Relaxed point defects in Cu2ZnSnTe2Se2 (P1)

Each is one defect in a periodic cell, named by the atoms that it adds and removes. Nearby atoms may have rearranged, and its site needn't be the most stable one. Unless it was free, the lattice is the bulk crystal's, which may come from another functional.

One Se vacancy (Cu12Se11Sn6Te12Zn6, charge -2), loosely relaxed in r2SCAN:
47
Lattice="-2.9698 -8.8581 -5.9064 2.9721 -8.8697 5.9212 -11.8167 0.0015 -0.0345" pbc="T T T"
Se -4.338 -10.401 -4.6
Te -7.373 -7.381 -4.589
Te -13.403 -7.256 -4.648
Se -10.215 -10.28 -4.475
Cu -9.133 -6.075 -3.403
Cu -2.934 -5.642 -3.212
Cu -2.931 -11.596 -3.009
Sn -11.812 -8.816 -2.97
Cu -9.003 -11.618 -2.886
Sn -5.8 -8.985 -2.874
Se -7.486 -10.444 -1.452
Se -1.505 -10.363 -1.477
Te -10.368 -13.134 -1.371
Te -4.285 -13.115 -1.435
Te -10.213 -7.149 -1.393
Te -4.19 -7.139 -1.424
Se -1.981 -4.88 -1.128
Zn -8.636 -14.739 -0.125
Cu -5.961 -11.707 -0.107
Zn -2.714 -14.731 -0.025
Cu -0.174 -11.681 0.045
Zn -8.787 -8.955 -0.026
Zn -2.752 -8.851 0.048
Cu -0.208 -5.947 0.046
Zn -2.944 -2.96 0.002
Zn -9.021 -2.534 0.267
Cu -5.634 -6.28 0.41
Se -7.173 -13.323 1.176
Te -10.458 -4.375 1.337
Se -1.449 -13.221 1.394
Te -4.424 -10.326 1.393
Se -7.329 -7.5 1.387
Te -10.365 -10.357 1.472
Se -1.293 -7.518 1.531
Te -4.628 -4.305 1.563
Cu -5.75 -8.659 2.805
Sn -8.833 -6.014 2.922
Sn -2.861 -5.981 2.94
Cu 0.031 -8.869 3.027
Sn -8.861 -12.316 3.117
Sn -3.324 -12.368 3.177
Te -7.202 -10.153 4.331
Te -1.532 -10.398 4.404
Se -4.405 -7.476 4.402
Se 1.455 -7.508 4.455
Cu -3.003 -8.871 5.815
Cu 2.891 -8.906 5.821

One Te vacancy (Cu12Se12Sn6Te11Zn6, charge -2), relaxed in r2SCAN:
47
Lattice="-2.9698 -8.8581 -5.9064 2.9721 -8.8697 5.9212 -11.8167 0.0015 -0.0345" pbc="T T T"
Cu -9.066 -8.911 -5.85
Te -7.523 -7.344 -4.503
Se -4.36 -10.484 -4.449
Se -10.232 -10.38 -4.325
Sn -12.138 -8.644 -3.4
Cu -2.778 -11.649 -2.956
Sn -5.964 -9.045 -2.951
Cu -8.904 -11.757 -2.854
Cu -8.906 -5.799 -2.945
Cu -3.346 -5.43 -2.741
Te -4.279 -13.154 -1.493
Se -1.409 -10.352 -1.484
Te -10.339 -7.356 -1.5
Te -4.36 -7.328 -1.455
Se -7.457 -10.494 -1.385
Se -7.498 -4.489 -1.441
Te -10.365 -13.253 -1.326
Se -1.66 -4.652 -1.348
Zn -8.39 -14.59 -0.378
Cu -5.982 -11.882 -0.081
Cu -6.051 -5.897 -0.084
Zn -2.867 -14.786 0.002
Zn -2.757 -8.953 -0.041
Zn -8.856 -8.92 -0.025
Cu -0.132 -5.979 -0.025
Zn -2.859 -3.062 0.021
Zn -8.65 -2.801 0.045
Cu -0.107 -11.686 0.054
Se -7.183 -13.465 1.275
Se -7.283 -7.465 1.306
Te -10.415 -4.381 1.298
Se -1.409 -13.3 1.354
Te -4.559 -10.307 1.377
Se -1.317 -7.535 1.399
Te -10.306 -10.412 1.543
Te -4.596 -4.427 1.472
Cu -5.938 -8.712 2.84
Cu 0.026 -8.832 2.947
Sn -8.838 -6.069 2.863
Sn -2.841 -6.075 2.899
Sn -2.96 -11.928 2.974
Sn -8.515 -12.008 3.273
Se -4.403 -7.571 4.387
Se 1.375 -7.467 4.453
Te -1.413 -10.239 4.559
Te -7.086 -9.706 4.908
Cu 2.435 -9.126 5.7

One Zn vacancy (Cu12Se12Sn6Te12Zn5, charge -2), loosely relaxed in r2SCAN:
47
Lattice="-2.9698 -8.8581 -5.9064 2.9721 -8.8697 5.9212 -11.8167 0.0015 -0.0345" pbc="T T T"
Cu -3.091 -8.755 -5.826
Te -13.273 -7.216 -4.668
Se -10.248 -10.404 -4.475
Se -4.339 -10.371 -4.498
Te -7.545 -7.312 -4.525
Cu -2.97 -11.681 -2.956
Sn -5.937 -8.979 -2.965
Sn -11.915 -8.947 -3.047
Cu -2.905 -5.849 -3.028
Cu -8.921 -5.696 -3.01
Cu -8.965 -11.746 -2.895
Te -10.296 -7.294 -1.462
Se -1.536 -4.524 -1.458
Te -4.41 -13.188 -1.415
Se -7.459 -10.456 -1.434
Se -1.529 -10.471 -1.414
Te -4.363 -7.266 -1.422
Se -7.45 -4.534 -1.443
Te -10.199 -13.336 -1.295
Cu -0.069 -11.863 -0.064
Zn -2.815 -14.773 -0.009
Zn -8.746 -8.87 -0.014
Zn -2.806 -8.896 -0.009
Cu -6.042 -5.907 0
Cu -0.138 -5.905 -0.038
Zn -2.806 -2.99 0.009
Zn -8.714 -2.93 -0.026
Cu -6.103 -11.85 0.055
Se -7.365 -13.395 1.371
Se -1.348 -13.359 1.416
Te -10.446 -10.308 1.401
Te -4.557 -10.293 1.397
Se -1.355 -7.457 1.388
Se -7.295 -7.445 1.411
Te -10.459 -4.372 1.358
Te -4.538 -4.387 1.434
Sn -8.757 -11.959 2.922
Sn -2.935 -11.957 2.94
Cu -5.843 -8.705 2.973
Cu -0.002 -8.739 2.957
Sn -2.976 -6.133 2.981
Sn -8.81 -5.961 2.971
Te -7.327 -10.181 4.521
Te -1.411 -10.238 4.525
Se 1.43 -7.48 4.465
Se -4.517 -7.435 4.507
Cu -3.128 -8.848 5.854

One Sn vacancy (Cu12Se12Sn5Te12Zn6, charge -4), relaxed in r2SCAN:
47
Lattice="-2.9698 -8.8581 -5.9064 2.9721 -8.8697 5.9212 -11.8167 0.0015 -0.0345" pbc="T T T"
Se -10.266 -10.402 -4.498
Se -4.319 -10.388 -4.537
Te -13.417 -7.29 -4.539
Te -7.534 -7.298 -4.498
Cu -2.92 -11.67 -3.005
Sn -5.913 -9.022 -2.971
Sn -11.813 -8.935 -2.985
Cu -8.953 -5.671 -3.05
Cu -8.908 -11.675 -2.913
Cu -2.863 -5.689 -2.874
Se -7.458 -4.511 -1.455
Se -1.432 -4.44 -1.469
Te -4.334 -13.157 -1.441
Se -7.467 -10.427 -1.41
Se -1.514 -10.437 -1.429
Te -4.356 -7.26 -1.429
Te -10.291 -7.222 -1.426
Te -10.294 -13.187 -1.335
Zn -8.815 -2.805 -0.164
Zn -2.741 -3.111 -0.051
Zn -2.805 -14.779 0
Cu -6.092 -11.889 -0.014
Zn -2.795 -8.867 0.02
Cu -6.05 -5.897 -0.025
Cu -0.252 -5.887 -0.011
Zn -8.549 -14.751 0.066
Cu -0.088 -11.719 0.105
Zn -8.906 -8.936 0.075
Te -10.423 -4.39 1.318
Se -1.35 -13.353 1.437
Se -7.36 -13.262 1.441
Te -4.561 -10.293 1.373
Se -7.292 -7.463 1.36
Te -4.582 -4.359 1.441
Se -1.325 -7.501 1.467
Te -10.289 -10.461 1.565
Sn -2.937 -11.936 2.949
Cu 0.105 -8.827 2.918
Sn -2.941 -6.061 2.945
Sn -8.822 -6.019 2.926
Cu -6.018 -8.804 2.979
Te -7.481 -10.403 4.295
Se -4.516 -7.55 4.421
Te -1.389 -10.247 4.54
Se 1.448 -7.5 4.496
Cu -8.856 -8.902 5.814
Cu -3.089 -8.86 5.898

One Sn vacancy (Cu12Se12Sn5Te12Zn6, charge -3, atomic moments summing to 0.8 μB), loosely relaxed in r2SCAN:
47
Lattice="-2.9698 -8.8581 -5.9064 2.9721 -8.8697 5.9212 -11.8167 0.0015 -0.0345" pbc="T T T"
Te -13.417 -7.288 -4.554
Se -10.263 -10.398 -4.5
Se -4.3 -10.369 -4.538
Te -7.541 -7.299 -4.503
Cu -2.934 -11.664 -2.996
Sn -5.909 -9.009 -2.969
Sn -11.82 -8.938 -2.984
Cu -8.96 -5.695 -3.041
Cu -8.895 -11.672 -2.922
Cu -2.86 -5.705 -2.886
Se -1.452 -4.461 -1.451
Te -4.341 -13.162 -1.44
Se -7.466 -10.424 -1.407
Se -1.525 -10.436 -1.421
Te -10.285 -7.235 -1.413
Te -4.351 -7.246 -1.419
Se -7.469 -4.512 -1.45
Te -10.293 -13.174 -1.347
Zn -8.82 -2.803 -0.152
Zn -2.803 -14.778 -0.002
Zn -8.555 -14.744 0.044
Cu -6.078 -11.879 -0.028
Zn -2.803 -8.865 0.026
Cu -6.051 -5.893 -0.022
Cu -0.253 -5.894 -0.012
Zn -2.726 -3.074 -0.038
Cu -0.082 -11.721 0.1
Zn -8.901 -8.944 0.099
Te -10.437 -4.383 1.33
Se -7.32 -13.279 1.42
Se -1.352 -13.348 1.434
Te -4.579 -10.29 1.398
Se -7.291 -7.457 1.371
Te -4.574 -4.35 1.425
Se -1.321 -7.501 1.465
Te -10.288 -10.483 1.579
Cu 0.103 -8.828 2.911
Sn -2.95 -6.054 2.937
Sn -8.824 -6.01 2.93
Sn -2.941 -11.944 2.958
Cu -6.029 -8.792 2.992
Te -7.487 -10.431 4.28
Se -4.512 -7.552 4.424
Te -1.384 -10.249 4.527
Se 1.446 -7.502 4.487
Cu -8.843 -8.908 5.786
Cu -3.082 -8.869 5.891

One interstitial Se atom (Cu12Se13Sn6Te12Zn6, charge -2), loosely relaxed in r2SCAN:
49
Lattice="-2.9698 -8.8581 -5.9064 2.9721 -8.8697 5.9212 -11.8167 0.0015 -0.0345" pbc="T T T"
Te -7.518 -7.316 -4.655
Se -4.347 -10.32 -4.54
Se -10.217 -10.617 -4.346
Te -13.627 -7.317 -4.287
Cu -2.878 -11.578 -3.131
Cu -8.841 -5.776 -3.071
Sn -11.779 -8.989 -3.042
Sn -5.949 -8.914 -2.987
Cu -8.794 -11.792 -2.8
Cu -3.074 -5.7 -2.748
Se -1.46 -10.499 -1.492
Te -10.218 -7.273 -1.501
Se -7.485 -4.501 -1.531
Se -7.397 -10.445 -1.397
Se -1.554 -4.475 -1.374
Te -10.257 -13.252 -1.32
Te -4.155 -12.888 -1.347
Te -4.445 -7.286 -1.31
Se -6.009 -14.734 -1.234
Zn -2.665 -8.916 -0.086
Cu -0.075 -5.888 -0.11
Zn -8.701 -2.909 -0.074
Cu -0.134 -17.649 -0.006
Zn -2.753 -14.631 -0.03
Cu -0.102 -11.813 0.034
Zn -8.723 -8.892 -0.026
Cu -6.109 -5.785 -0.026
Zn -2.838 -2.879 -0.015
Cu -6.002 -11.717 0.1
Cu -6.07 -0.248 0.143
Zn -8.869 -14.859 0.241
Se -1.273 -7.438 1.248
Te -10.44 -4.351 1.276
Te -4.548 -4.249 1.332
Se -7.33 -13.299 1.436
Te -10.446 -10.252 1.42
Te -4.475 -10.207 1.45
Se -7.306 -7.388 1.383
Se -1.295 -13.34 1.501
Sn -3.687 -6.793 2.365
Cu -0.017 -8.635 2.909
Cu -5.715 -8.47 2.883
Sn -8.865 -5.976 2.916
Sn -8.836 -11.891 3.019
Sn -2.912 -11.912 2.951
Te -7.263 -10.111 4.448
Te -1.407 -10.142 4.47
Se 1.419 -7.433 4.469
Se -4.946 -7.938 5.098

One interstitial Se atom (Cu12Se13Sn6Te12Zn6, charge -1, atomic moments summing to 0.8 μB), loosely relaxed in r2SCAN:
49
Lattice="-2.9698 -8.8581 -5.9064 2.9721 -8.8697 5.9212 -11.8167 0.0015 -0.0345" pbc="T T T"
Cu -9.024 -9.106 -5.751
Te -7.518 -7.315 -4.625
Se -4.345 -10.32 -4.538
Se -10.244 -10.584 -4.336
Te -13.617 -7.329 -4.31
Cu -2.879 -11.574 -3.13
Cu -8.851 -5.759 -3.059
Sn -11.798 -8.985 -3.009
Sn -5.939 -8.912 -2.981
Cu -8.797 -11.797 -2.827
Cu -3.052 -5.707 -2.769
Se -1.461 -10.511 -1.486
Te -10.222 -7.27 -1.492
Se -7.5 -4.486 -1.515
Se -7.403 -10.44 -1.417
Se -1.541 -4.481 -1.379
Te -10.256 -13.244 -1.326
Te -4.143 -12.878 -1.333
Te -4.435 -7.28 -1.312
Se -5.989 -14.73 -1.24
Zn -2.666 -8.917 -0.109
Cu -0.094 -5.91 -0.108
Zn -8.723 -2.893 -0.061
Cu -0.139 -17.656 -0.025
Zn -2.752 -14.641 -0.016
Cu -0.098 -11.819 0.041
Zn -8.719 -8.89 -0.027
Cu -6.116 -5.789 -0.044
Zn -2.812 -2.899 0
Cu -6.009 -11.72 0.075
Zn -8.863 -14.847 0.236
Se -1.309 -7.439 1.267
Te -10.458 -4.368 1.29
Te -4.545 -4.298 1.337
Se -7.329 -13.29 1.439
Te -10.452 -10.247 1.41
Te -4.477 -10.2 1.416
Se -7.301 -7.383 1.377
Se -1.303 -13.332 1.509
Sn -3.664 -6.786 2.386
Cu -0.032 -8.646 2.911
Cu -5.698 -8.474 2.888
Sn -8.862 -5.979 2.921
Sn -8.845 -11.88 3
Sn -2.92 -11.911 2.96
Te -7.261 -10.101 4.418
Te -1.396 -10.164 4.497
Se 1.405 -7.434 4.463
Se -4.909 -7.918 5.083

One interstitial Te atom (Cu12Se12Sn6Te13Zn6, charge -2), loosely relaxed in r2SCAN:
49
Lattice="-2.9698 -8.8581 -5.9064 2.9721 -8.8697 5.9212 -11.8167 0.0015 -0.0345" pbc="T T T"
Te -7.596 -7.227 -4.77
Se -4.367 -10.288 -4.552
Se -10.222 -10.607 -4.351
Te -13.657 -7.32 -4.259
Cu -2.817 -11.487 -3.205
Sn -11.747 -8.944 -3.057
Cu -8.86 -5.726 -3.091
Sn -6.042 -8.887 -3.045
Cu -8.789 -11.798 -2.8
Cu -3.102 -5.695 -2.72
Se -1.405 -10.468 -1.523
Te -10.183 -7.251 -1.51
Se -7.493 -4.487 -1.544
Se -7.402 -10.455 -1.39
Te -10.278 -13.243 -1.337
Te -3.983 -12.77 -1.348
Te -4.483 -7.317 -1.337
Se -1.597 -4.468 -1.344
Te -6.111 -14.578 -1.241
Zn -2.687 -8.937 -0.133
Cu -0.078 -5.888 -0.139
Cu -6.127 -5.798 -0.051
Zn -8.703 -2.898 -0.082
Cu -0.148 -17.626 -0.012
Zn -2.713 -14.619 -0.042
Cu -0.098 -11.803 0.035
Zn -8.732 -8.91 -0.024
Zn -2.852 -2.838 -0.015
Cu -6.006 -11.767 0.081
Cu -6.126 -0.247 0.103
Zn -8.947 -14.857 0.264
Se -1.288 -7.446 1.194
Te -10.451 -4.341 1.247
Te -4.582 -4.23 1.286
Te -10.468 -10.237 1.432
Te -4.497 -10.221 1.449
Se -7.335 -7.378 1.371
Se -7.419 -13.263 1.475
Se -1.279 -13.332 1.509
Sn -3.728 -6.827 2.212
Sn -2.915 -11.907 2.941
Cu -0.055 -8.614 2.892
Cu -5.785 -8.494 2.867
Sn -8.884 -5.956 2.9
Sn -8.904 -11.866 3.062
Se 1.411 -7.429 4.444
Te -7.295 -10.108 4.453
Te -1.43 -10.117 4.457
Se -5.001 -7.922 5.069

One interstitial Te atom (Cu12Se12Sn6Te13Zn6, charge -1, atomic moments summing to 0.8 μB), loosely relaxed in r2SCAN:
49
Lattice="-2.9698 -8.8581 -5.9064 2.9721 -8.8697 5.9212 -11.8167 0.0015 -0.0345" pbc="T T T"
Te -7.583 -7.24 -4.736
Se -4.368 -10.294 -4.556
Se -10.245 -10.577 -4.349
Te -13.657 -7.329 -4.288
Cu -2.829 -11.486 -3.196
Cu -8.856 -5.724 -3.076
Sn -11.764 -8.941 -3.033
Sn -6.023 -8.886 -3.034
Cu -8.807 -11.796 -2.827
Cu -3.082 -5.701 -2.745
Se -1.405 -10.478 -1.521
Te -10.185 -7.252 -1.502
Se -7.509 -4.472 -1.525
Se -7.412 -10.453 -1.412
Te -10.284 -13.23 -1.336
Te -3.984 -12.756 -1.33
Te -4.467 -7.311 -1.333
Se -1.586 -4.477 -1.35
Te -6.1 -14.576 -1.232
Zn -2.677 -8.939 -0.15
Cu -0.081 -5.898 -0.141
Cu -6.126 -5.798 -0.069
Zn -8.737 -2.884 -0.067
Cu -0.159 -17.637 -0.039
Zn -2.713 -14.621 -0.03
Cu -6.028 -11.79 0.047
Cu -0.103 -11.807 0.044
Zn -8.726 -8.911 -0.024
Zn -2.838 -2.863 -0.004
Cu -6.105 -0.245 0.109
Zn -8.945 -14.84 0.258
Se -1.305 -7.445 1.202
Te -10.468 -4.357 1.274
Te -4.581 -4.268 1.295
Te -10.477 -10.231 1.419
Te -4.509 -10.215 1.401
Se -7.325 -7.374 1.364
Se -7.418 -13.266 1.495
Se -1.292 -13.321 1.521
Sn -3.697 -6.817 2.222
Cu -0.064 -8.62 2.893
Cu -5.746 -8.484 2.865
Sn -8.875 -5.963 2.906
Sn -2.924 -11.905 2.958
Sn -8.913 -11.855 3.05
Te -7.286 -10.093 4.421
Se 1.395 -7.423 4.439
Te -1.416 -10.137 4.475
Se -4.974 -7.908 5.066

One interstitial Zn atom (Cu12Se12Sn6Te12Zn7, charge +1, atomic moments summing to 0.7 μB), relaxed in r2SCAN:
49
Lattice="-2.9698 -8.8581 -5.9064 2.9721 -8.8697 5.9212 -11.8167 0.0015 -0.0345" pbc="T T T"
Cu -3.101 -8.885 -5.866
Cu -8.985 -8.893 -5.847
Se -10.24 -10.418 -4.502
Te -13.403 -7.331 -4.535
Se -4.332 -10.396 -4.431
Te -7.597 -7.294 -4.438
Cu -8.843 -11.683 -3
Sn -11.786 -8.974 -2.978
Sn -5.913 -8.948 -2.962
Cu -2.945 -5.782 -2.959
Cu -2.956 -11.654 -2.916
Cu -8.864 -5.722 -2.877
Te -10.28 -13.234 -1.46
Se -7.391 -10.503 -1.482
Se -1.519 -4.509 -1.486
Se -1.495 -10.453 -1.433
Te -10.28 -7.252 -1.39
Te -4.324 -7.279 -1.402
Se -7.4 -4.535 -1.377
Te -4.292 -13.126 -1.31
Zn -8.769 -9.013 -0.168
Zn -2.66 -2.817 -0.154
Cu -6.007 -11.779 0.025
Zn -2.773 -8.909 -0.004
Cu -0.137 -5.852 -0.032
Zn -8.724 -2.937 -0.033
Zn -2.844 -14.809 0.12
Zn -8.693 -14.707 0.126
Cu -0.207 -11.763 0.087
Cu -5.969 -5.909 0.06
Se -7.289 -7.532 1.277
Te -10.538 -4.246 1.303
Se -1.352 -13.376 1.446
Te -10.438 -10.291 1.384
Te -4.505 -10.266 1.434
Se -1.279 -7.463 1.36
Te -4.381 -4.348 1.381
Se -7.2 -13.316 1.459
Zn -6 -6.02 2.8
Sn -8.785 -11.897 2.943
Cu 0.014 -8.727 2.949
Cu -5.874 -8.628 2.925
Sn -9.173 -6.178 2.915
Sn -2.691 -6.003 2.949
Sn -2.929 -11.969 2.979
Se -4.411 -7.384 4.45
Te -1.427 -10.207 4.496
Te -7.272 -10.147 4.493
Se 1.251 -7.637 4.702

One interstitial Sn atom (Cu12Se12Sn7Te12Zn6, charge +2), loosely relaxed in r2SCAN:
49
Lattice="-2.9698 -8.8581 -5.9064 2.9721 -8.8697 5.9212 -11.8167 0.0015 -0.0345" pbc="T T T"
Se -10.289 -10.375 -4.549
Se -4.323 -10.394 -4.494
Te -7.519 -7.319 -4.541
Te -13.523 -7.38 -4.436
Cu -2.928 -11.669 -3.003
Cu -9.017 -11.648 -3.022
Sn -5.844 -8.911 -3.019
Sn -11.817 -8.997 -2.947
Cu -8.801 -5.799 -2.941
Cu -2.997 -5.734 -2.897
Te -4.254 -13.198 -1.454
Sn -7.495 -13.12 -1.494
Se -1.568 -10.455 -1.445
Se -7.435 -10.291 -1.439
Te -10.275 -7.253 -1.444
Te -4.395 -7.232 -1.361
Se -7.46 -4.521 -1.425
Se -1.558 -4.513 -1.415
Te -10.517 -13.181 -1.349
Zn -2.822 -8.89 -0.05
Cu -0.138 -5.896 -0.058
Cu -6.069 -17.706 -0.004
Zn -2.769 -14.803 0.036
Cu -6.114 -5.902 0.001
Zn -8.753 -2.962 -0.037
Zn -2.786 -2.887 -0.044
Cu -5.934 -11.772 0.09
Cu -0.282 -11.721 0.109
Zn -8.799 -8.811 0.059
Zn -8.825 -14.938 0.164
Se -1.235 -7.555 1.297
Te -10.48 -4.38 1.33
Te -4.484 -4.417 1.309
Te -10.445 -10.316 1.412
Se -7.278 -7.449 1.42
Se -7.297 -13.379 1.536
Se -1.379 -13.361 1.46
Te -4.502 -10.237 1.457
Sn -2.763 -6.195 2.821
Sn -8.929 -6.075 2.869
Sn -2.937 -11.956 2.986
Sn -8.855 -11.902 3.01
Cu 0.023 -8.759 2.979
Cu -5.925 -8.713 2.967
Te -7.311 -10.179 4.527
Te -1.426 -10.202 4.516
Se -4.47 -7.532 4.452
Se 1.414 -7.513 4.486
Cu 2.792 -8.858 5.909

Se in place of one Cu atom (Cu11Se13Sn6Te12Zn6, charge +1), loosely relaxed in r2SCAN:
48
Lattice="-2.9698 -8.8581 -5.9064 2.9721 -8.8697 5.9212 -11.8167 0.0015 -0.0345" pbc="T T T"
Cu -8.966 -8.854 -5.917
Te -13.461 -7.335 -4.551
Se -4.259 -10.474 -4.506
Se -10.199 -10.366 -4.504
Te -7.433 -7.387 -4.51
Cu -8.856 -11.678 -2.989
Sn -11.838 -8.998 -3.046
Sn -5.828 -9.024 -3.036
Cu -2.964 -5.78 -2.951
Cu -2.901 -11.711 -2.922
Se -9.433 -5.194 -2.645
Te -10.32 -13.184 -1.497
Se -7.412 -10.438 -1.504
Te -4.317 -13.211 -1.393
Se -1.498 -10.445 -1.418
Te -4.35 -7.315 -1.42
Se -1.549 -4.542 -1.448
Te -10.387 -7.293 -1.264
Se -7.264 -4.468 -1.237
Zn -8.844 -14.9 -0.18
Cu -5.999 -11.791 -0.118
Zn -2.775 -14.857 0.003
Cu -0.116 -11.827 0.007
Zn -8.604 -8.928 0.003
Zn -2.823 -8.913 0.003
Zn -2.787 -2.962 -0.016
Zn -8.717 -2.922 0.048
Cu -5.968 -6.001 0.06
Cu -0.267 -5.898 0.089
Se -7.541 -13.187 1.077
Se -1.317 -13.396 1.385
Te -4.534 -10.355 1.4
Te -10.467 -10.242 1.36
Se -7.223 -7.505 1.436
Te -10.45 -4.401 1.37
Te -4.523 -4.372 1.394
Se -1.424 -7.476 1.459
Sn -2.86 -11.976 2.912
Sn -8.857 -6.077 2.891
Sn -8.864 -11.899 2.951
Cu -5.839 -8.785 2.953
Cu -0.001 -8.737 2.958
Sn -2.944 -6.014 2.966
Te -7.274 -10.225 4.5
Te -1.394 -10.235 4.505
Se -4.432 -7.542 4.458
Se 1.451 -7.535 4.463
Cu 2.827 -8.9 5.896

Se in place of one Zn atom (Cu12Se13Sn6Te12Zn5, charge +2), relaxed in r2SCAN:
48
Lattice="-2.9698 -8.8581 -5.9064 2.9721 -8.8697 5.9212 -11.8167 0.0015 -0.0345" pbc="T T T"
Cu -3.154 -8.858 -5.858
Se -10.238 -10.42 -4.478
Se -4.348 -10.397 -4.452
Te -13.584 -7.301 -4.453
Te -7.557 -7.29 -4.509
Sn -11.783 -8.967 -2.96
Sn -5.941 -8.954 -2.977
Cu -8.889 -11.719 -2.929
Cu -3 -11.699 -2.922
Cu -8.879 -5.685 -2.943
Cu -2.999 -5.653 -2.899
Se -1.517 -10.474 -1.455
Se -7.444 -10.426 -1.453
Te -4.413 -13.193 -1.38
Te -10.365 -13.119 -1.389
Te -4.309 -7.281 -1.428
Te -10.264 -7.234 -1.422
Se -7.428 -4.52 -1.418
Se -1.526 -4.505 -1.386
Se -8.67 -15.06 -0.231
Zn -2.834 -14.803 -0.013
Cu -6.065 -11.781 -0.022
Zn -8.723 -8.872 -0.039
Zn -2.757 -8.9 -0.01
Cu -6.018 -5.909 -0.041
Cu -0.107 -5.892 -0.007
Zn -8.725 -2.96 -0.001
Zn -2.812 -2.962 0.041
Cu -5.989 -0.068 0.014
Cu -0.204 -11.789 0.076
Te -4.527 -10.296 1.344
Se -1.425 -13.352 1.435
Te -10.439 -10.271 1.381
Se -1.32 -7.459 1.374
Se -7.267 -7.439 1.363
Te -10.472 -4.358 1.39
Te -4.563 -4.393 1.406
Se -7.182 -13.171 1.546
Cu -5.985 -8.818 2.831
Cu 0.02 -8.711 2.936
Sn -8.875 -6.054 2.895
Sn -2.884 -6.051 2.878
Sn -8.85 -11.872 3.006
Sn -2.954 -11.917 2.974
Se -4.333 -7.824 4.251
Te -1.35 -10.23 4.505
Se 1.433 -7.503 4.484
Te -7.31 -10.172 4.554

Te in place of one Cu atom (Cu11Se12Sn6Te13Zn6, charge +1), loosely relaxed in r2SCAN:
48
Lattice="-2.9698 -8.8581 -5.9064 2.9721 -8.8697 5.9212 -11.8167 0.0015 -0.0345" pbc="T T T"
Cu -8.987 -8.874 -5.904
Te -7.395 -7.422 -4.552
Se -4.254 -10.464 -4.504
Se -10.201 -10.362 -4.466
Te -13.447 -7.305 -4.538
Cu -8.859 -11.69 -2.966
Sn -11.864 -9.003 -3.026
Sn -5.816 -9.013 -3.033
Cu -2.884 -11.709 -2.945
Cu -2.969 -5.765 -2.942
Te -9.446 -5.135 -2.762
Te -10.355 -13.197 -1.515
Se -7.406 -10.417 -1.522
Te -4.291 -13.214 -1.416
Se -1.506 -10.465 -1.406
Te -4.345 -7.303 -1.412
Se -1.571 -4.559 -1.405
Te -10.415 -7.372 -1.224
Se -7.217 -4.412 -1.188
Zn -8.864 -14.936 -0.254
Cu -5.955 -11.771 -0.174
Cu -0.149 -17.715 0.016
Zn -2.76 -14.839 -0.014
Cu -0.103 -11.821 0.024
Zn -8.61 -8.981 0.05
Zn -2.826 -8.915 0.001
Zn -2.792 -2.966 0.008
Cu -5.957 -6.01 0.083
Cu -0.291 -5.932 0.095
Zn -8.732 -2.874 0.074
Se -7.655 -13.09 0.871
Te -10.465 -4.406 1.335
Se -1.318 -13.395 1.39
Te -4.532 -10.365 1.402
Te -10.457 -10.281 1.415
Se -7.229 -7.512 1.43
Te -4.519 -4.379 1.423
Se -1.428 -7.504 1.478
Sn -2.829 -11.952 2.923
Cu -5.843 -8.788 2.942
Sn -8.875 -6.076 2.859
Sn -8.809 -11.967 3.012
Cu 0.013 -8.748 2.966
Sn -2.932 -6.026 2.977
Se -4.422 -7.569 4.446
Te -7.28 -10.173 4.529
Te -1.376 -10.219 4.534
Se 1.458 -7.522 4.458

Te in place of one Zn atom (Cu12Se12Sn6Te13Zn5, charge +2), loosely relaxed in r2SCAN:
48
Lattice="-2.9698 -8.8581 -5.9064 2.9721 -8.8697 5.9212 -11.8167 0.0015 -0.0345" pbc="T T T"
Cu -3.162 -8.821 -5.831
Se -10.244 -10.393 -4.499
Te -7.553 -7.286 -4.52
Se -4.347 -10.385 -4.446
Te -13.57 -7.282 -4.429
Sn -11.812 -8.99 -2.958
Sn -5.955 -8.959 -2.969
Cu -8.917 -11.706 -2.941
Cu -3.029 -11.711 -2.924
Cu -8.824 -5.697 -2.932
Cu -3.012 -5.657 -2.884
Se -1.532 -10.507 -1.45
Se -7.471 -10.436 -1.453
Te -10.266 -7.243 -1.47
Te -4.442 -13.22 -1.387
Te -10.381 -13.127 -1.404
Te -4.325 -7.287 -1.422
Se -7.422 -4.516 -1.392
Se -1.557 -4.502 -1.359
Te -8.35 -14.939 -0.13
Zn -8.753 -8.868 -0.051
Zn -2.829 -14.792 -0.004
Cu -6.069 -11.779 -0.047
Zn -2.744 -8.9 -0.019
Cu -6.005 -5.909 -0.029
Cu -0.071 -5.875 -0.047
Zn -8.728 -2.957 0.008
Cu -6.019 -0.024 -0.012
Cu -0.21 -11.808 0.09
Zn -2.832 -2.953 0.067
Te -4.504 -10.323 1.316
Se -1.268 -7.466 1.325
Se -7.285 -7.447 1.337
Te -10.451 -10.277 1.386
Te -10.475 -4.357 1.398
Te -4.566 -4.397 1.432
Se -1.43 -13.358 1.458
Se -7.158 -13.069 1.667
Cu -6.063 -8.893 2.768
Sn -2.853 -6.095 2.822
Cu 0.007 -8.724 2.944
Sn -8.887 -6.082 2.885
Sn -2.96 -11.916 2.985
Sn -8.927 -11.827 3.059
Se -4.306 -7.919 4.087
Te -1.353 -10.236 4.516
Se 1.416 -7.502 4.487
Te -7.33 -10.166 4.58
